Relaxed crystal structures

Y3CuGeS7 (P63), relaxed in r2SCAN:
{"group": "P6_3", "cell": {"a": 9.844, "c": 5.855}, "sites": [["Y", "6c", 0.1359, 0.3582, 0], ["Cu", "2a", 0, 0, 0.0673], ["Ge", "2b", "1/3", "2/3", 0.4185], ["S", "2b", "1/3", "2/3", 0.7929], ["S", "6c", 0.0987, 0.577, 0.2593], ["S", "6c", 0.1013, 0.2581, 0.5462]]}

NaCuSi3S7 (P31), relaxed in r2SCAN:
{"group": "P3_1", "cell": {"a": 7.084, "c": 17.662}, "sites": [["Na", "3a", 0.1027, 0.8852, 0.165], ["Cu", "3a", 0.1543, 0.3143, 0.0569], ["Si", "3a", 0.6651, 0.8407, 0.0587], ["Si", "3a", 0.6663, 0.3402, 0.0501], ["Si", "3a", 0.5052, 0.4937, 0.2088], ["S", "3a", 0.4958, 0.5045, 0.007], ["S", "3a", 0.9841, 0.4838, 0.0008], ["S", "3a", 0.9656, 0.9697, 0.0118], ["S", "3a", 0.4688, -0.0041, 0.0268], ["S", "3a", 0.6463, 0.8332, 0.1806], ["S", "3a", 0.1821, 0.3095, 0.1838], ["S", "3a", 0.739, 0.4004, 0.169]]}

BaCuAlSi2S7 (P31), relaxed in r2SCAN:
{"group": "P3_1", "cell": {"a": 7.191, "c": 17.667}, "sites": [["Ba", "3a", 0.1579, 0.865, 0.165], ["Cu", "3a", 0.1638, 0.3134, 0.0448], ["Si", "3a", 0.6674, 0.8324, 0.0476], ["Al", "3a", 0.6631, 0.3319, 0.0364], ["Si", "3a", 0.4975, 0.4956, 0.2028], ["S", "3a", 0.5004, 0.5161, -0.0061], ["S", "3a", 0.9978, 0.4873, -0.0083], ["S", "3a", 0.9752, 0.9666, 0.0053], ["S", "3a", 0.4793, -0.0266, 0.0106], ["S", "3a", 0.6613, 0.8317, 0.1702], ["S", "3a", 0.1777, 0.3341, 0.1724], ["S", "3a", 0.6933, 0.3658, 0.1648]]}

CuAl2SiBS7 (P31), relaxed in r2SCAN:
{"group": "P3_1", "cell": {"a": 7.061, "c": 17.579}, "sites": [["Cu", "3a", 0.9912, 0.471, 0.2], ["Al", "3a", 0.1753, 0.3135, 0.0101], ["B", "3a", 0.7008, 0.8454, 0.0194], ["Al", "3a", 0.6747, 0.3174, 0.0112], ["Si", "3a", 0.533, 0.5327, 0.1667], ["S", "3a", 0.5309, 0.5251, -0.0301], ["S", "3a", 0.018, 0.5016, -0.0414], ["S", "3a", 0.9803, 0.968, -0.0259], ["S", "3a", 0.5077, 0.9564, -0.0114], ["S", "3a", 0.7188, 0.854, 0.1293], ["S", "3a", 0.1937, 0.3614, 0.1377], ["S", "3a", 0.6734, 0.3336, 0.1402]]}

CuAl2SiBS7 (P31), relaxed in r2SCAN:
{"group": "P3_1", "cell": {"a": 7.114, "c": 17.279}, "sites": [["Cu", "3a", 0.9894, 0.4618, 0.21], ["Al", "3a", 0.1813, 0.3375, 0.0333], ["Si", "3a", 0.6961, 0.8476, 0.0427], ["Al", "3a", 0.6843, 0.34, 0.0335], ["B", "3a", 0.5293, 0.5304, 0.1908], ["S", "3a", 0.5287, 0.5291, -0.0187], ["S", "3a", 0.0146, 0.5027, -0.0253], ["S", "3a", 1.0102, 0.9895, -0.0035], ["S", "3a", 0.4977, 0.9809, 0.0056], ["S", "3a", 0.693, 0.8294, 0.1644], ["S", "3a", 0.2237, 0.3773, 0.1608], ["S", "3a", 0.6655, 0.3627, 0.1617]]}

CuBeAlSi2S7 (P31), relaxed in r2SCAN:
{"group": "P3_1", "cell": {"a": 7.095, "c": 17.605}, "sites": [["Cu", "3a", 0.987, 0.4597, 0.2], ["Al", "3a", 0.1779, 0.333, 0.0149], ["Si", "3a", 0.6911, 0.8486, 0.0216], ["Be", "3a", 0.678, 0.333, 0.0172], ["Si", "3a", 0.5339, 0.5217, 0.175], ["S", "3a", 0.5302, 0.5175, -0.0282], ["S", "3a", -0.0034, 0.4955, -0.0343], ["S", "3a", 0.0085, 0.9854, -0.0217], ["S", "3a", 0.5035, 0.9946, -0.0097], ["S", "3a", 0.6999, 0.854, 0.144], ["S", "3a", 0.1973, 0.3574, 0.1426], ["S", "3a", 0.6826, 0.3464, 0.1362]]}

BaCuSi2BS7 (P31), relaxed in r2SCAN:
{"group": "P3_1", "cell": {"a": 6.934, "c": 17.282}, "sites": [["Ba", "3a", 0.1705, 0.8529, 0.165], ["Cu", "3a", 0.163, 0.3304, 0.0481], ["Si", "3a", 0.6793, 0.8385, 0.05], ["B", "3a", 0.6659, 0.3331, 0.04], ["Si", "3a", 0.5058, 0.4877, 0.204], ["S", "3a", 0.5117, 0.4948, 0], ["S", "3a", 0.9604, 0.4747, -0.0024], ["S", "3a", 0.9925, 0.9738, 0.0057], ["S", "3a", 0.4966, 0.0059, 0.0119], ["S", "3a", 0.6737, 0.8373, 0.1754], ["S", "3a", 0.1734, 0.3392, 0.1782], ["S", "3a", 0.6953, 0.3497, 0.1531]]}

LaCuBeSi2S7 (P31), relaxed in r2SCAN:
{"group": "P3_1", "cell": {"a": 7.081, "c": 17.153}, "sites": [["La", "3a", 0.0832, 0.8535, 0.16], ["Cu", "3a", 0.141, 0.3119, 0.0756], ["Si", "3a", 0.6153, 0.8167, 0.0744], ["Be", "3a", 0.6493, 0.3406, 0.0727], ["Si", "3a", 0.5027, 0.4763, 0.2381], ["S", "3a", 0.4835, 0.5009, 0.0242], ["S", "3a", 0.9666, 0.4889, 0.0304], ["S", "3a", 0.9301, 0.9744, 0.0255], ["S", "3a", 0.4491, -0.0076, 0.0493], ["S", "3a", 0.6402, 0.8173, 0.2013], ["S", "3a", 0.1766, 0.2898, 0.2048], ["S", "3a", 0.7292, 0.3918, 0.1937]]}

BaCuAlSi2S7 (P31), relaxed in r2SCAN:
{"group": "P3_1", "cell": {"a": 7.096, "c": 18.131}, "sites": [["Ba", "3a", 0.6113, 0.2709, 0.165], ["Cu", "3a", 0.5595, 0.7146, 0.0402], ["Si", "3a", 0.0973, 0.2417, 0.0331], ["Al", "3a", 0.0902, 0.7359, 0.0269], ["Si", "3a", 0.251, 0.5894, 0.1882], ["S", "3a", 0.9087, 0.9106, -0.0055], ["S", "3a", 0.4067, 0.871, -0.0329], ["S", "3a", 0.4203, 0.3609, 0.0047], ["S", "3a", 0.8928, 0.3756, 0.0002], ["S", "3a", 0.0777, 0.2491, 0.1536], ["S", "3a", 0.5791, 0.7522, 0.1651], ["S", "3a", 0.103, 0.7697, 0.1501]]}

BaCuAlSi2S7 (P61), relaxed in r2SCAN:
{"group": "P6_1", "cell": {"a": 7.158, "c": 35.703}, "sites": [["Ba", "6a", 0.056, 0.5822, 0.084], ["Cu", "6a", 1.022, 1.0102, 0.0231], ["Si", "6a", 0.5533, 0.54, 0.0239], ["Al", "6a", 0.5521, 0.0296, 0.0177], ["Si", "6a", 0.7217, 0.8858, 0.1002], ["S", "6a", 0.3748, 0.2119, 0.0021], ["S", "6a", 0.8827, 0.1989, -0.0065], ["S", "6a", 0.8606, 0.6635, 0.0028], ["S", "6a", 0.3634, 0.6735, 0.0027], ["S", "6a", 0.5391, 0.5448, 0.0848], ["S", "6a", 1.0435, 0.0405, 0.0861], ["S", "6a", 0.5612, 0.0527, 0.0809]]}

SrCuAlSi2S7 (P31), relaxed in r2SCAN:
{"group": "P3_1", "cell": {"a": 7.099, "c": 18.074}, "sites": [["Sr", "3a", 0.627, 0.3419, 0.165], ["Cu", "3a", 0.5481, 0.7095, 0.0534], ["Si", "3a", 0.0778, 0.2398, 0.0476], ["Al", "3a", 0.0865, 0.7427, 0.0392], ["Si", "3a", 0.2343, 0.5815, 0.2023], ["S", "3a", 0.8968, 0.9094, 0.0079], ["S", "3a", 0.4069, 0.8775, -0.0176], ["S", "3a", 0.4008, 0.354, 0.0203], ["S", "3a", 0.8825, 0.3831, 0.0105], ["S", "3a", 0.0386, 0.244, 0.1672], ["S", "3a", 0.5624, 0.7333, 0.1793], ["S", "3a", 0.0972, 0.7721, 0.1635]]}

CuBeAlSi2S7 (P61), relaxed in r2SCAN:
{"group": "P6_1", "cell": {"a": 7.092, "c": 35.348}, "sites": [["Cu", "6a", 0.2481, 0.9326, 0.1125], ["Al", "6a", 1.0332, 1.0072, 0.0237], ["Si", "6a", 0.5425, 0.5255, 0.0268], ["Be", "6a", 0.5335, 0.9809, 0.0243], ["Si", "6a", 0.7038, 0.848, 0.1036], ["S", "6a", 0.3892, 0.1849, 0.0062], ["S", "6a", 0.853, 0.1665, -0.0017], ["S", "6a", 0.8754, 0.6524, 0.0081], ["S", "6a", 0.369, 0.6624, 0.0049], ["S", "6a", 0.5619, 0.5155, 0.0875], ["S", "6a", 1.0374, 0.0478, 0.0871], ["S", "6a", 0.5549, 0.0203, 0.0829]]}
